Relaxed structures: amorphous SiO2/HfO2 with an oxide layer of 75% Tc and 25% Ti

Each slab has the added oxide between SiO2 below and HfO2 above. Learned potentials melted, quenched and relaxed it. DFT then relaxed only its middle, for up to 12 steps.

A slab (Hf24O121Si24Tc6Ti2), relaxed in r2SCAN:
177
Lattice="10.5 0 0 0 10.5 0 0 0 32" pbc="T T F"
O 8.114 7.74 5.548
O 2.688 8.373 5.451
O 5.634 8.903 5.49
O 8.917 5.226 5.783
O 0.233 7.231 5.772
O 9.83 2.774 5.995
O 2.514 5.866 6.121
O 7.098 3.295 6.199
Si 9.237 6.753 6.211
Si 4.132 8.754 6.153
O 1.936 1.716 6.271
Si 1.753 7.309 6.298
Si 7.04 8.724 6.295
O 4.945 4.82 6.441
O 4.581 2.198 6.46
Si 8.638 3.799 6.496
O 7.721 10.191 6.514
Si 0.407 1.832 6.822
O 3.812 10.216 6.76
O 10.269 0.332 6.867
Si 5.612 3.394 6.864
Si 3.354 1.25 6.972
Si 3.883 5.871 7.016
O 4.424 7.41 7.041
Si 8.854 0.055 7.626
O 9.16 6.843 7.834
O 6.888 8.104 7.816
O 1.863 7.658 7.918
O 8.757 3.938 8.123
O 0.353 2.418 8.361
O 3.043 1.366 8.54
O 8.46 1.379 8.476
O 5.71 3.415 8.469
O 3.432 5.638 8.571
Si 8.254 7.881 8.688
O 9.001 9.326 8.671
Si 9.342 2.672 8.954
Si 2.546 6.866 9.196
Si 3.245 1.928 10.027
Si 5.584 3.679 10.034
O 7.753 7.267 10.098
O 3.554 7.831 10.054
O 1.376 6.351 10.19
O 4.018 3.338 10.303
O 6.16 5.13 10.386
O 9.368 2.785 10.565
O 4.081 0.723 10.709
O 1.866 2.155 10.851
O 6.421 2.591 10.906
Si 6.843 6.397 11.148
O 9.884 0.265 11.269
O 0.549 8.48 11.509
Si 4.006 7.776 11.631
Si 1.184 6.992 11.677
Si 9.498 1.736 11.807
O 5.518 7.16 11.751
Si 9.923 9.428 12.188
Si 4.124 0.306 12.264
O 7.888 5.851 12.277
O 2.7 7.025 12.316
Si 6.57 2.065 12.416
O 8.405 8.834 12.401
O 4.081 9.214 12.364
Si 1.822 2.197 12.473
O 0.123 6.139 12.538
O 8.114 1.666 12.638
O 5.551 0.868 12.826
O 0.21 2.125 12.837
O 2.829 1.015 12.978
O 2.109 3.599 13.226
Si 9.168 5.895 13.293
O 6.193 3.28 13.463
O 10.21 9.666 13.79
O 9.508 4.465 13.998
Ti 8.62 8.817 14.271
Ti 0.728 3.948 14.419
O 8.911 7.007 14.438
O 3.823 7.034 14.83
O 4.05 2.381 15.2
Tc 5.625 2.941 15.198
O 1.59 5.332 15.393
O 7.49 9.587 15.387
O 0.708 2.649 15.629
O 6.63 1.769 15.902
O 5.691 4.394 16.027
Tc 2.642 6.687 15.961
O 1.67 8.037 16.131
O 1.92 0.524 17.035
O 4.763 0.149 17.206
Hf 6.641 10.079 17.211
Tc 1.433 2.161 17.311
O 2.631 3.344 17.396
O 3.454 6.384 17.458
O 9.269 6.438 17.764
O 8.876 9.153 17.889
O 7.661 3.588 17.954
O 6.053 8.348 18.04
O 0.086 2.449 18.287
O 7.173 0.9 18.508
O 5.716 5.319 18.62
Tc 9.524 7.798 18.71
Hf 3.651 0.063 18.791
Hf 4.862 7.187 19.018
O 0.733 7.934 19
O 3.333 8.629 19.125
O 2.304 1.554 19.181
Tc 6.908 4.201 19.301
O 1.682 5.067 19.392
O 5.703 3.149 20.112
O 7.922 5.354 20.101
O 5.09 0.172 20.182
O 8.781 7.561 20.256
Hf 6.933 1.167 20.439
O 8.138 2.886 20.525
O 3.384 6.556 20.596
O 5.971 7.075 20.686
O 8.101 10.184 20.739
Hf 1.973 8.376 20.837
O 3.165 3.481 20.889
O 2.696 10.332 20.962
Hf 1.867 1.752 21.132
Tc 1.888 5.023 21.052
O 0.31 9.133 21.413
O 0.695 3.777 21.576
O 1.055 6.442 21.589
O 0.04 1.376 21.768
Hf 7.632 6.637 21.831
O 5.594 1.573 22.23
Hf 9.237 3.061 22.183
Hf 9.325 10.088 22.218
Hf 4.428 10.35 22.223
Hf 4.672 3.4 22.295
Hf 4.505 6.873 22.304
O 5.71 5.147 22.368
O 5.411 8.674 22.487
O 8.419 4.939 22.648
O 2.912 8.325 22.632
O 3.062 1.597 22.736
O 3.07 5.076 22.697
O 8.253 8.334 22.732
O 8.227 1.455 22.771
O 4.218 3.235 24.367
O 9.469 3.227 24.37
O 4.224 6.727 24.368
O 9.473 6.73 24.367
O 4.223 10.225 24.37
O 9.472 10.227 24.369
O 1.693 3.228 24.565
O 6.943 3.229 24.564
O 1.699 6.73 24.559
O 6.948 6.73 24.567
O 1.696 10.229 24.565
O 6.947 10.227 24.561
Hf 2.809 1.479 24.854
Hf 8.06 1.479 24.854
Hf 2.812 4.979 24.852
Hf 8.06 4.979 24.853
Hf 2.815 8.48 24.853
Hf 8.065 8.479 24.854
Hf 0.23 6.728 25.949
Hf 0.223 3.227 25.953
Hf 5.473 3.229 25.951
Hf 5.477 6.728 25.953
Hf 0.227 10.226 25.953
Hf 5.48 10.227 25.951
O 4.183 1.484 26.322
O 9.432 1.479 26.326
O 4.18 4.982 26.328
O 9.433 4.981 26.324
O 4.188 8.478 26.327
O 9.439 8.48 26.327
O 1.373 1.477 26.381
O 6.623 1.477 26.377
O 1.374 4.979 26.375
O 6.622 4.977 26.378
O 1.38 8.477 26.376
O 6.629 8.48 26.379

A slab (Hf24O121Si24Tc6Ti2), relaxed in r2SCAN:
177
Lattice="10.5 0 0 0 10.5 0 0 0 32" pbc="T T F"
O 8.064 9.692 5.338
O 6.904 7.275 5.579
O 8.141 2.042 5.779
O 1.685 6.778 5.849
O 1.143 9.414 5.843
O 9.667 7.594 5.854
O 4.306 6.373 5.976
Si 8.178 8.204 6.043
O 1.596 1.596 6.157
O 2.412 4.269 6.217
Si 8.206 0.493 6.333
Si 0.683 7.931 6.377
O 10.346 3.455 6.532
Si 2.838 5.842 6.503
Si 5.647 7.048 6.632
Si 0.858 0.258 6.725
O 9.749 0.4 6.847
Si 1.409 3.101 6.79
Si 8.802 3.103 6.856
O 8.108 4.556 7.031
O 6.993 0.261 7.428
O 5.395 8.51 7.361
O 7.948 8.412 7.664
O 6.148 6.028 7.78
O 0.767 7.976 8.007
O 2.857 6.079 8.097
Si 6.639 9.309 8.096
O 1.36 10.481 8.248
O 8.52 2.298 8.252
Si 7.375 5.182 8.348
O 1.627 2.932 8.377
Si 0.899 9.18 9.098
O 6.852 3.969 9.282
O 8.395 5.988 9.337
Si 3.385 5.727 9.596
Si 7.742 2.661 9.655
O 6.422 9.453 9.665
O 3.417 4.116 9.793
O 9.95 9.43 9.777
Si 2.12 3.142 9.868
O 4.814 6.392 10.002
O 1.966 8.922 10.284
O 6.665 1.783 10.482
O 2.469 1.732 10.551
O 8.993 2.779 10.654
O 0.942 3.793 10.752
O 2.358 6.232 10.765
Si 8.441 6.094 10.971
Si 9.493 9.054 11.285
Si 6.591 9.468 11.283
O 9.074 7.507 11.362
Si 10.036 3.622 11.516
O 6.939 5.774 11.523
Si 5.54 6.569 11.46
O 9.421 5.079 11.722
O 8.135 9.824 11.656
O 5.964 8.08 11.774
Si 1.861 9.201 11.888
Si 3.04 1.468 12.041
Si 6.006 1.651 11.982
O 5.754 0.058 12.089
O 4.476 2.184 12.098
O 0.276 9.424 12.225
Si 2.8 6.455 12.304
O 2.856 10.391 12.294
O 4.377 6.124 12.517
O 2.417 7.946 12.729
O 10.214 2.891 12.935
O 2.165 2.152 13.212
O 6.852 2.296 13.177
O 1.934 5.491 13.311
Si 0.746 2.221 13.958
O 0.157 0.936 14.695
O 7.279 4.626 14.661
O 10.177 5.397 14.706
O 8.154 7.254 14.742
Ti 7.205 2.612 14.982
Tc 1.965 4.845 15.019
O 3.568 4.411 15.098
O 1.127 3.277 15.209
Tc 8.561 5.712 15.271
O 7.739 0.853 15.431
O 8.898 2.956 15.53
Ti 9.379 1.231 16.013
O 1.786 5.859 16.305
O 5.981 2.669 16.481
O 0.443 8.01 16.709
O 4.551 0.291 16.92
O 8.543 5.705 16.951
O 5.051 6.491 17.064
O 10.397 2.462 17.372
O 9.63 10.345 17.372
Tc 4.892 1.776 17.615
O 3.461 2.653 17.727
Tc 0.387 9.19 17.899
O 1.877 9.949 17.953
Tc 4.494 6.654 18.634
O 2.834 6.899 18.615
O 8.211 2.826 18.843
Tc 9.883 2.822 18.996
O 5.529 1.512 19.2
O 0.051 4.38 19.41
O 0.029 8.435 19.416
O 5.242 8.006 19.456
O 0.056 1.328 19.64
O 4.875 5.227 19.583
O 4.282 2.978 21.308
O 6.785 3.021 21.332
O 9.486 2.996 21.258
O 1.46 6.503 21.337
O 9.429 6.518 21.311
O 4.311 10.104 21.28
O 6.817 10.085 21.326
O 6.466 6.531 21.428
O 1.502 10.015 21.398
O 9.529 10.022 21.423
O 1.466 3.027 21.452
Hf 5.551 4.617 21.549
Hf 5.598 8.484 21.527
Hf 5.441 1.297 21.615
Hf 0.158 4.792 21.626
Hf 0.119 8.27 21.636
Hf 0.222 1.224 21.744
O 3.951 8.061 22.642
O 3.951 4.988 22.723
Hf 2.87 3.034 22.82
Hf 8.038 6.516 22.828
Hf 2.882 10.013 22.795
Hf 8.116 3.009 22.864
Hf 2.655 6.53 22.921
Hf 8.128 10.046 22.887
O 3.995 1.274 23.086
O 9.213 4.765 23.077
O 9.194 8.233 23.119
O 9.255 1.308 23.176
O 1.519 1.253 23.336
O 6.698 1.291 23.294
O 6.686 4.726 23.298
O 1.427 4.788 23.329
O 1.431 8.273 23.318
O 6.681 8.343 23.292
O 2.598 3.03 24.985
O 7.854 3.027 24.993
O 2.603 6.526 24.985
O 7.853 6.521 24.99
O 2.598 10.024 24.984
O 7.848 10.03 24.992
O 0.074 3.031 25.189
O 5.324 3.026 25.178
O 0.075 6.53 25.182
O 5.326 6.526 25.187
O 0.068 10.027 25.177
O 5.322 10.029 25.187
Hf 1.184 1.277 25.465
Hf 6.438 1.279 25.476
Hf 1.189 4.781 25.47
Hf 6.44 4.776 25.473
Hf 1.188 8.28 25.467
Hf 6.436 8.278 25.473
Hf 3.85 3.026 26.569
Hf 9.102 3.028 26.58
Hf 3.85 6.526 26.573
Hf 9.104 6.527 26.575
Hf 3.847 10.026 26.572
Hf 9.102 10.026 26.574
O 2.551 1.277 26.938
O 2.553 4.782 26.948
O 2.555 8.279 26.942
O 7.807 8.276 26.943
O 4.993 1.281 26.997
O 7.804 1.281 26.952
O 10.246 1.272 26.993
O 4.995 4.772 26.992
O 7.805 4.777 26.951
O 10.248 4.782 26.998
O 4.996 8.276 26.997
O 10.249 8.279 26.995

A slab (Hf24O121Si24Tc6Ti2), relaxed in r2SCAN:
177
Lattice="10.5 0 0 0 10.5 0 0 0 32" pbc="T T F"
O 3.106 8.949 5.408
O 0.48 10.253 5.438
O 5.95 8.423 5.56
O 4.925 0.256 5.889
O 8.492 9.428 5.996
O 8.967 1.576 6.138
Si 4.584 9.181 6.086
Si 1.683 9.349 6.132
O 7.892 6.78 6.235
Si 9.61 0.079 6.316
Si 7.364 8.308 6.404
O 0.907 7.991 6.525
O 6.48 2.259 6.652
O 8.209 4.13 6.828
O 10.202 5.732 6.947
Si 5.309 1.259 7.093
Si 8.014 2.541 7.06
Si 8.597 5.654 7.179
O 2.145 10.183 7.443
O 3.987 2.076 7.462
Si 0.682 6.831 7.603
O 4.511 8.769 7.68
O 10.131 0.107 7.873
O 2.105 6.207 7.975
O 7.072 8.589 7.987
Si 1.116 0.447 8.437
O 5.833 0.377 8.356
O 1.533 2.036 8.422
O 8.243 2.182 8.632
Si 5.747 9.278 8.626
Si 3.064 2.583 8.66
O 3.358 4.165 8.727
O 8.265 6.064 8.728
O 0.012 7.313 9.008
Si 2.675 5.5 9.295
Si 9.179 6.867 9.831
O 1.331 10.351 9.905
O 3.592 1.944 10.036
Si 8.371 2.077 10.221
O 3.563 6.54 10.171
O 5.525 8.92 10.157
O 1.504 4.967 10.307
O 8.811 8.252 10.618
O 9.362 0.896 10.724
O 9.11 3.434 10.665
O 6.957 1.813 10.976
O 9.194 5.906 11.13
O 2.012 8.361 11.427
Si 1.707 9.949 11.411
Si 3.37 1.956 11.63
Si 3.112 7.187 11.615
Si 5.583 8.828 11.774
Si 9.315 4.48 11.864
Si 1.718 4.631 11.895
O 2.846 0.457 11.976
O 2.41 3.183 12.063
O 6.834 7.926 12.224
Si 8.364 8.367 12.176
Si 9.59 0.487 12.283
Si 6.133 1.394 12.325
O 4.338 7.96 12.308
O 5.718 10.326 12.342
O 4.761 2.23 12.367
O 0.469 10.186 12.411
O 2.548 5.918 12.478
O 0.271 4.5 12.576
O 8.461 9.895 12.684
O 8.27 4.105 13.041
O 9.507 1.769 13.254
O 9.217 7.462 13.287
O 6.955 1.842 13.634
Si 8.311 2.696 13.903
O 6.402 6.863 14.582
Tc 9.32 7.327 15.111
O 8.533 3.006 15.444
O 0.43 7.439 15.53
O 8.714 5.854 15.778
O 8.537 8.626 15.797
O 4.097 6.084 15.878
Tc 5.768 6.182 15.994
O 6.42 4.566 16.258
O 4.656 9.391 16.363
O 2.405 3.839 16.518
O 1.976 9.944 16.579
Hf 8.318 4.045 17.122
O 10.361 4.639 17.361
O 6.294 7.115 17.353
Tc 3.313 9.312 17.377
O 4.391 1.831 17.558
Tc 1.497 4.242 17.86
O 3.022 7.657 17.873
O 9.373 2.363 17.982
O 6.816 2.861 18.279
O 7.882 5.29 18.618
O 2.236 5.532 18.725
Tc 5.318 2.223 18.886
O 1.439 2.902 18.887
O 3.572 10.105 18.899
O 0.649 0.482 19.027
O 5.085 5.52 19.281
Tc 9.815 1.446 19.385
Ti 6.849 6.598 19.355
O 8.435 0.4 19.502
Ti 3.744 6.706 19.531
O 8.041 7.939 19.536
O 5.203 7.932 19.656
O 5.632 0.795 19.813
O 4.331 3.21 19.913
O 9.795 2.693 20.662
O 2.945 8.225 20.843
Hf 4.695 9.507 20.8
Hf 8.73 9.191 20.855
O 0.019 8.252 21.017
O 10.034 5.554 21.145
O 3.423 5.743 21.116
O 6.863 5.83 21.135
O 6.792 3.232 21.236
O 6.715 9.64 21.317
O 3.174 0.328 21.395
O 10.221 0.301 21.362
Hf 5.168 4.646 21.464
Hf 1.475 9.552 21.637
Hf 8.462 4.554 21.651
O 1.539 2.845 22.438
O 4.783 2.929 22.645
Hf 10.321 6.837 22.645
O 8.473 8.157 22.602
O 4.858 8.331 22.588
Hf 10.372 1.853 22.726
Hf 3.147 1.782 22.791
Hf 6.734 1.867 22.808
Hf 3.181 6.955 22.762
O 8.616 2.889 22.951
O 1.552 8.289 23.084
O 8.071 0.297 23.246
O 4.805 5.635 23.218
Hf 6.705 8.892 23.168
O 5.256 0.405 23.256
O 1.427 0.458 23.288
O 8.678 5.618 23.293
O 1.508 5.801 23.262
O 3.22 1.746 24.893
O 6.721 1.746 24.896
O 10.221 1.747 24.896
O 3.222 6.998 24.902
O 6.721 6.993 24.899
O 10.225 6.998 24.899
O 3.225 4.47 25.091
O 6.723 4.467 25.093
O 10.224 4.47 25.096
O 3.224 9.719 25.094
O 6.724 9.717 25.091
O 10.223 9.719 25.093
Hf 1.472 0.333 25.377
Hf 4.975 0.331 25.376
Hf 8.475 0.333 25.38
Hf 1.474 5.585 25.384
Hf 4.974 5.584 25.381
Hf 8.474 5.582 25.381
Hf 3.224 2.995 26.479
Hf 6.723 2.995 26.482
Hf 10.223 2.995 26.482
Hf 3.223 8.247 26.487
Hf 6.723 8.246 26.483
Hf 10.223 8.247 26.483
O 1.473 1.7 26.849
O 4.973 1.699 26.847
O 8.474 1.699 26.854
O 1.476 4.14 26.906
O 4.973 4.141 26.907
O 8.472 4.141 26.908
O 1.472 6.952 26.858
O 4.975 6.95 26.855
O 8.474 6.95 26.852
O 1.473 9.394 26.906
O 4.974 9.392 26.907
O 8.472 9.392 26.907

A slab (Hf24O121Si24Tc6Ti2), relaxed in r2SCAN:
177
Lattice="10.5 0 0 0 10.5 0 0 0 32" pbc="T T F"
O 5.563 3.87 5.462
O 8.309 4.967 5.476
O 2.836 3.386 5.696
O 0.028 6.51 5.735
O 0.514 9.245 5.851
O 0.252 3.848 5.959
O 1.137 1.319 6.153
Si 7.028 4.199 6.163
Si 9.777 5.136 6.197
Si 4.324 3.213 6.338
O 6.629 0.207 6.356
O 9.182 0.542 6.375
O 7.637 2.713 6.372
Si 1.472 2.885 6.432
O 4.456 1.588 6.466
O 4.326 9.26 6.515
Si 0.607 7.782 6.565
Si 0.201 0.11 6.686
Si 5.103 0.162 6.908
Si 7.81 1.194 6.871
O 2.194 7.564 6.883
O 6.644 5.121 7.458
Si 3.623 8.075 7.454
O 4.559 6.758 7.668
O 4.365 4.037 7.76
O 9.522 5.233 7.785
O 10.154 7.907 7.889
O 1.792 2.909 8.024
Si 5.218 5.362 8.227
O 0.399 10.289 8.308
O 5.194 0.178 8.515
O 7.838 1.337 8.473
O 3.38 8.829 8.88
Si 10.381 8.952 9.121
Si 9.886 4.955 9.33
Si 1.68 3.196 9.578
O 8.946 3.671 9.618
O 0.972 4.655 9.579
Si 4.287 9.928 9.645
Si 8.058 2.327 9.709
O 5.129 5.463 9.857
O 9.043 9.269 9.99
O 0.898 8.216 10.148
O 6.609 2.762 10.268
O 3.131 3.021 10.283
O 3.323 0.444 10.417
O 9.687 6.191 10.366
O 0.732 2.207 10.472
O 8.764 1.355 10.762
O 5.221 9.269 10.779
Si 0.242 7.147 11.205
Si 3.427 1.777 11.315
Si 4.843 5.453 11.485
O 7.328 7.98 11.503
Si 8.646 8.885 11.516
Si 6.183 2.869 11.833
Si 5.822 8.331 11.924
O 4.867 1.952 11.998
O 3.406 4.971 12.038
Si 0.851 2.356 12.103
O 5.921 4.427 12.145
O 1.36 6.461 12.076
O 5.021 6.959 12.068
O 9.827 8.048 12.2
Si 8.638 1.278 12.349
O 0.94 3.927 12.419
O 2.285 1.686 12.472
O 8.323 10.158 12.529
O 7.387 2.24 12.744
Si 1.971 5.147 12.792
O 10.102 1.691 12.902
O 5.929 9.208 13.341
O 1.998 5.204 14.379
O 7.035 6.131 14.613
Tc 7.169 9.737 14.623
O 8.129 0.747 14.785
O 4.788 2.553 14.805
O 9.739 5.41 14.808
O 8.212 8.488 14.926
O 3.032 0.583 15.471
Tc 8.153 5.256 15.518
O 7.621 3.554 15.558
Ti 0.908 4.395 15.73
O 3.982 8.582 15.674
O 10.15 3.065 15.893
Tc 3.718 2.018 15.995
O 6.216 9.88 15.97
Ti 8.612 2.006 16.21
O 2.426 3.193 16.197
O 8.23 5.843 17.078
O 5.991 7.385 17.111
O 0.94 5.248 17.216
Tc 4.386 7.888 17.151
O 9.969 1.031 17.345
O 7.447 1.484 17.396
O 4.625 1.737 17.444
O 3.338 6.528 17.398
O 4.129 8.954 18.509
O 0.847 9.396 18.51
O 1.978 1.369 18.563
Tc 0.335 1.596 18.751
Hf 2.04 5.73 18.878
Hf 6.177 1.609 19.049
O 0.028 3.277 19.121
O 0.108 6.916 19.141
O 6.568 3.478 19.203
O 3.406 4.391 19.171
Tc 0.37 8.477 19.865
O 2.415 7.432 20.006
O 4.635 0.578 20.063
O 10.212 0.888 20.185
O 9.317 9.021 20.208
O 7.286 0.93 20.508
Hf 3.609 9.144 20.631
O 8.756 5.375 20.746
O 1.496 5.052 20.752
O 5.365 5.671 20.936
O 1.679 9.77 20.884
Hf 6.923 4.297 20.994
Hf 3.698 3.887 21.073
O 2.507 2.376 21.243
Hf 10.236 3.967 21.279
O 5.406 9.041 21.439
O 5.404 2.827 21.563
O 8.393 3.007 21.651
O 0.232 7.589 21.778
Hf 5.49 0.67 21.95
Hf 8.831 1.067 22.134
Hf 1.649 0.89 22.239
Hf 1.921 6.507 22.228
O 0.137 2.335 22.316
Hf 8.876 6.69 22.32
Hf 5.568 7.099 22.344
O 3.514 7.717 22.265
O 7.398 7.872 22.283
O 3.564 0.067 22.595
O 3.345 5.035 22.702
O 10.402 10.384 22.748
O 7.188 0.127 22.832
O 0.025 5.22 22.798
O 7.12 5.36 22.798
O 1.81 1.164 24.364
O 5.315 1.162 24.363
O 8.814 1.166 24.364
O 1.819 6.415 24.377
O 5.318 6.414 24.377
O 8.821 6.419 24.384
O 1.814 3.888 24.569
O 5.317 3.887 24.566
O 8.817 3.891 24.572
O 1.819 9.135 24.561
O 5.317 9.133 24.562
O 8.818 9.137 24.57
Hf 0.069 10.253 24.846
Hf 3.568 10.251 24.844
Hf 7.066 10.251 24.848
Hf 0.067 5.005 24.865
Hf 3.567 5.003 24.858
Hf 7.067 5.005 24.863
Hf 1.814 2.413 25.952
Hf 5.315 2.413 25.951
Hf 8.814 2.413 25.953
Hf 1.82 7.668 25.959
Hf 5.318 7.666 25.96
Hf 8.82 7.67 25.966
O 0.062 1.118 26.321
O 3.565 1.12 26.315
O 7.064 1.118 26.32
O 0.075 6.372 26.341
O 3.57 6.371 26.332
O 7.068 6.372 26.338
O 0.065 3.559 26.387
O 3.565 3.561 26.381
O 7.064 3.56 26.385
O 0.072 8.816 26.38
O 3.568 8.816 26.38
O 7.066 8.815 26.381

A slab (Hf24O121Si24Tc6Ti2), relaxed in r2SCAN:
177
Lattice="10.5 0 0 0 10.5 0 0 0 32" pbc="T T F"
O 8.124 0.929 5.446
O 9.106 3.44 5.646
O 7.974 6.078 5.59
O 0.269 1.223 5.718
O 7.489 8.835 5.663
O 5.513 0.102 5.759
Si 9.298 1.867 6.084
Si 7.098 10.354 6.107
O 2.879 0.58 6.258
Si 7.268 7.373 6.343
O 4.642 2.486 6.351
Si 8.251 4.642 6.368
O 5.643 7.14 6.383
O 1.047 9.253 6.522
Si 1.318 0.357 6.638
Si 4.408 0.924 6.642
O 6.774 4.021 6.568
O 4.247 4.987 6.605
O 2.831 7.26 6.702
Si 5.257 3.793 7.037
Si 4.265 6.544 7.025
Si 1.547 7.996 7.429
O 7.22 0.104 7.719
O 9.171 1.807 7.704
O 0.276 7.023 7.711
O 9.016 5.047 7.757
O 8.074 7.434 7.777
O 4.71 0.629 8.232
O 1.049 0.831 8.175
Si 9.333 6.546 8.331
O 5.75 8.758 8.536
O 5.366 3.629 8.649
O 4.401 6.579 8.647
O 2.059 8.61 8.836
Si 6.03 10.327 8.773
Si 10.263 1.562 8.856
O 2.837 3.448 9.209
O 0.182 3.062 9.304
Si 5.134 7.684 9.547
Si 4.319 3.544 9.855
O 9.375 6.625 9.952
O 9.739 0.651 10.092
Si 1.491 3.504 10.112
O 6.4 0.088 10.318
Si 2.545 8.775 10.356
O 6.265 7.047 10.481
O 4.13 8.518 10.492
O 1.375 5.008 10.652
O 4.545 2.26 10.818
O 4.439 4.841 10.826
O 2.246 10.27 10.872
O 1.904 7.597 11.232
O 1.624 2.423 11.301
O 9.731 8.785 11.381
Si 9.43 7.183 11.489
Si 9.646 10.4 11.542
Si 1.576 6.129 11.8
Si 1.847 0.948 11.917
Si 6.636 10.403 11.926
Si 6.484 7.274 12.069
O 8.205 0.228 12.212
O 8.046 6.909 12.303
Si 4.505 2.029 12.426
Si 4.342 5.067 12.428
O 0.064 6.383 12.361
O 6.293 8.87 12.401
O 0.385 0.453 12.466
O 5.747 1.016 12.732
O 2.821 5.617 12.746
O 5.462 6.213 12.828
O 3.137 1.237 12.884
O 4.586 3.558 13.086
O 3.657 8.873 14.126
O 1.469 7.432 14.892
O 1.484 10.189 15.139
Tc 2.406 8.785 15.244
O 8.567 4.471 15.866
O 4.174 2.025 16.235
O 0.927 4.363 16.175
O 7.554 9.138 16.216
O 6.212 3.728 16.838
O 10.147 8.53 16.935
O 3.106 8.668 16.937
O 9.202 0.614 17.246
Tc 7.787 4.58 17.334
Tc 8.791 9.473 17.314
Tc 5.204 2.331 17.512
O 1.574 1.577 17.569
Tc 0.741 5.123 17.643
O 6.367 1.158 17.747
O 1.715 6.529 17.73
O 7.098 6.109 17.811
O 9.594 5.609 17.885
O 4.442 6.284 17.994
O 3.965 0.653 18.416
Ti 3.311 7.579 18.435
O 8.296 3.53 18.582
Tc 2.294 0.764 18.822
O 4.55 3.183 18.914
O 1.208 4.027 18.89
O 1.508 9.714 18.948
O 8.234 9.041 18.959
O 4.831 8.394 19.174
Ti 5.787 6.675 19.29
O 2.168 1.831 20.231
O 2.561 7.448 20.255
O 4.676 6.012 20.509
O 6.843 5.127 20.553
O 6.636 7.742 20.706
O 9.96 2.477 20.76
O 6.626 2.62 20.783
O 10.061 7.761 20.767
Hf 4.989 3.908 20.934
O 10.011 5.012 20.852
O 3.139 10.052 20.905
O 10.073 10.247 20.852
O 6.559 10.285 20.891
O 2.979 4.425 21.01
Hf 8.388 9.007 21.04
Hf 1.104 3.709 21.104
Hf 8.351 3.693 21.13
Hf 1.225 8.911 21.07
Hf 4.951 9.087 21.144
O 4.562 2.264 22.097
Hf 3.079 6.255 22.11
Hf 2.979 1.036 22.348
Hf 10.018 1.121 22.317
Hf 6.527 1.207 22.302
Hf 6.569 6.377 22.303
Hf 10.066 6.413 22.313
O 1.42 7.488 22.505
O 8.285 7.532 22.536
O 4.701 7.586 22.472
O 1.329 2.273 22.552
O 8.292 2.292 22.627
O 4.969 4.946 22.747
O 1.248 5.013 22.737
O 1.291 10.211 22.745
O 8.305 10.276 22.738
O 8.24 4.993 22.753
O 4.822 10.349 22.811
O 3.053 0.903 24.419
O 6.553 0.903 24.421
O 10.053 0.896 24.423
O 10.057 6.146 24.427
O 3.054 6.155 24.424
O 6.553 6.156 24.427
O 3.054 3.628 24.62
O 6.557 3.63 24.615
O 10.055 3.62 24.617
O 3.055 8.877 24.622
O 6.553 8.877 24.62
O 10.054 8.87 24.608
Hf 1.304 4.742 24.909
Hf 4.805 4.746 24.905
Hf 8.307 4.744 24.908
Hf 1.303 9.991 24.901
Hf 4.803 9.994 24.907
Hf 8.305 9.993 24.902
Hf 3.053 2.155 26.005
Hf 6.554 2.159 26.004
Hf 10.053 2.153 26.008
Hf 3.053 7.406 26.011
Hf 6.553 7.409 26.011
Hf 10.054 7.408 26.006
O 1.302 0.861 26.373
O 4.801 0.866 26.376
O 8.303 0.863 26.375
O 1.302 3.302 26.437
O 4.806 3.306 26.429
O 8.304 3.305 26.434
O 1.306 6.113 26.381
O 4.802 6.115 26.379
O 8.304 6.115 26.38
O 1.299 8.555 26.432
O 4.804 8.557 26.439
O 8.307 8.557 26.431
